Relaxed structures: I-42d MgGeP2(001) on Fd-3m Ge(110)

2 cells of MgGeP2(001) on 3 of Ge(110), with [010] along [001]; the film is strained by +4.5% and −1.5% in the plane and −1.8% along its normal. The learned potential PET-MAD placed the film on the substrate, for up to three pairs of terminations. DFT then relaxed up to 6 Å on each side of the interface, with the rest of the substrate held and the rest of the film rigid, and the same atoms of each slab alone.

The interface (80 Ge, 6 H, 14 Mg and 28 P atoms), relaxed in r2SCAN+rVV10:
128
Lattice="0 5.658 0 -12.0024 0 0 0 0 53.76" pbc="T T F"
H -11.991 1.942 6.532
H -7.991 1.942 6.532
H -3.99 1.942 6.532
H -10.001 5.136 6.528
H -6 5.136 6.528
H -1.999 5.136 6.528
Ge -11.999 2.852 7.773
Ge -7.998 2.852 7.773
Ge -3.997 2.852 7.773
Ge -9.998 4.229 7.773
Ge -5.997 4.229 7.773
Ge -1.997 4.229 7.773
Ge -9.998 0.001 9.745
Ge -5.998 0.001 9.745
Ge -1.997 0.001 9.745
Ge -11.998 1.418 9.745
Ge -7.998 1.418 9.745
Ge -3.997 1.418 9.745
Ge -12.001 2.829 11.747
Ge -8 2.829 11.747
Ge -3.999 2.829 11.747
Ge -9.999 4.246 11.747
Ge -5.999 4.246 11.747
Ge -1.998 4.246 11.747
Ge -10.002 0 13.748
Ge -6.001 0 13.748
Ge -2 0 13.748
Ge -8.002 1.415 13.748
Ge -4.001 1.415 13.748
Ge 0 1.415 13.748
Ge -8.002 2.829 15.748
Ge -4.001 2.829 15.748
Ge 0 2.829 15.748
Ge -10.002 4.244 15.748
Ge -6.001 4.244 15.748
Ge -2 4.244 15.748
Ge -10.002 0 17.749
Ge -6.001 0 17.749
Ge -2 0 17.749
Ge -8.002 1.415 17.749
Ge -4.001 1.415 17.749
Ge 0 1.415 17.749
Ge -8.002 2.829 19.749
Ge -4.001 2.829 19.749
Ge 0 2.829 19.749
Ge -10.002 4.244 19.749
Ge -6.001 4.244 19.749
Ge -2 4.244 19.749
Ge -10.002 0 21.749
Ge -6.001 0 21.749
Ge -2 0 21.749
Ge -8.002 1.415 21.749
Ge -4.001 1.415 21.749
Ge 0 1.415 21.749
Ge -4.05 2.886 23.678
Ge -10.013 4.204 23.71
Ge -8.009 2.792 23.805
Ge -0.026 2.824 23.776
Ge -2.013 4.246 23.753
Ge -6.054 4.283 23.777
Ge -4.018 1.443 25.6
Ge -10.085 5.63 25.672
Ge -0.079 1.411 25.801
Ge -6.016 5.639 25.837
Ge -2.076 5.645 25.754
Ge -8.063 1.389 25.865
Ge -3.94 2.856 27.569
Ge -10.008 4.325 27.724
Ge -8.002 2.866 27.883
Ge -5.974 4.218 27.867
Ge -2.222 4.73 28.042
Ge -11.696 2.334 28.125
P -3.616 0.925 28.949
P -10.519 0.514 29.18
Ge -8.695 1.74 30.044
Mg -0.115 4.375 30.087
Mg -5.259 5.05 30.217
Ge -2.115 1.935 30.349
P -9.954 3.26 31.341
P -7.282 0.449 31.387
P -3.76 3.295 31.436
P -1.155 0.341 31.719
Mg -5.578 1.899 32.692
Ge -8.6 4.645 32.696
Mg -11.469 1.84 32.835
Ge -2.616 4.675 32.902
P -7.09 3.414 34.035
P -10.023 0.222 34.105
P -4.135 0.303 34.093
P -1.08 3.392 34.114
Mg -8.594 1.844 35.407
Mg -2.593 1.844 35.407
Ge -11.597 4.671 35.372
Ge -5.596 4.671 35.372
P -6.888 0.426 36.687
P -0.887 0.426 36.687
P -10.298 3.265 36.686
P -4.297 3.265 36.686
Ge -11.594 1.847 37.993
Ge -5.593 1.847 37.993
Mg -8.594 4.674 37.973
Mg -2.593 4.674 37.973
P -10.1 0.596 39.284
P -4.099 0.596 39.284
P -7.091 3.092 39.286
P -1.09 3.092 39.286
Ge -8.596 1.843 40.57
Ge -2.595 1.843 40.57
Mg -11.595 4.673 40.605
Mg -5.593 4.673 40.605
P -7.28 0.451 41.913
P -1.278 0.451 41.913
P -9.904 3.26 41.857
P -3.903 3.26 41.857
Mg -11.557 1.883 43.22
Mg -5.556 1.883 43.22
Ge -8.608 4.654 43.158
Ge -2.606 4.654 43.158
P -10.05 0.243 44.521
P -4.048 0.243 44.521
P -7.158 3.408 44.525
P -1.157 3.408 44.525
Ge -11.929 5.072 45.599
Ge -5.928 5.072 45.599
Mg -8.326 1.521 45.898
Mg -2.325 1.521 45.898
P -6.382 0.748 47.231
P -0.38 0.748 47.231

The strained slab of I-42d MgGeP2(001) alone (14 Ge, 14 Mg and 28 P atoms), relaxed in r2SCAN+rVV10:
56
Lattice="0 5.658 0 -12.0024 0 0 0 0 32" pbc="T T F"
P -10.877 0.981 7.067
P -2.625 0.374 7.284
Mg -11.695 4.326 7.86
Ge -1.991 2.443 8.172
Ge -9.139 1.475 8.258
Mg -4.833 5.281 8.391
P -1.466 0.163 9.16
P -7.275 0.39 9.175
P -9.88 3.319 9.348
P -3.923 3.146 9.383
Mg -11.711 1.814 10.294
Mg -5.766 1.905 10.614
Ge -8.597 4.725 10.637
Ge -2.744 4.608 10.747
P -10.218 0.324 11.84
P -4.23 0.299 11.921
P -1.147 3.357 11.9
P -7.203 3.44 11.966
Mg -8.684 1.843 13.236
Mg -2.683 1.843 13.236
Ge -11.687 4.671 13.201
Ge -5.686 4.671 13.201
P -6.978 0.425 14.516
P -0.977 0.425 14.516
P -10.388 3.264 14.515
P -4.387 3.264 14.515
Ge -11.685 1.847 15.822
Ge -5.683 1.847 15.822
Mg -8.684 4.673 15.802
Mg -2.683 4.673 15.802
P -10.19 0.595 17.113
P -4.189 0.595 17.113
P -7.182 3.092 17.115
P -1.181 3.092 17.115
Ge -8.687 1.842 18.399
Ge -2.685 1.842 18.399
Mg -11.685 4.672 18.434
Mg -5.683 4.672 18.434
P -7.37 0.45 19.742
P -1.369 0.45 19.742
P -9.994 3.259 19.686
P -3.993 3.259 19.686
Mg -11.648 1.882 21.049
Mg -5.646 1.882 21.049
Ge -8.698 4.654 20.987
Ge -2.697 4.654 20.987
P -10.14 0.242 22.35
P -4.138 0.242 22.35
P -7.248 3.407 22.354
P -1.247 3.407 22.354
Ge -6.018 5.071 23.427
Ge -0.017 5.071 23.427
Mg -8.416 1.52 23.727
Mg -2.415 1.52 23.727
P -6.472 0.747 25.06
P -0.471 0.747 25.06
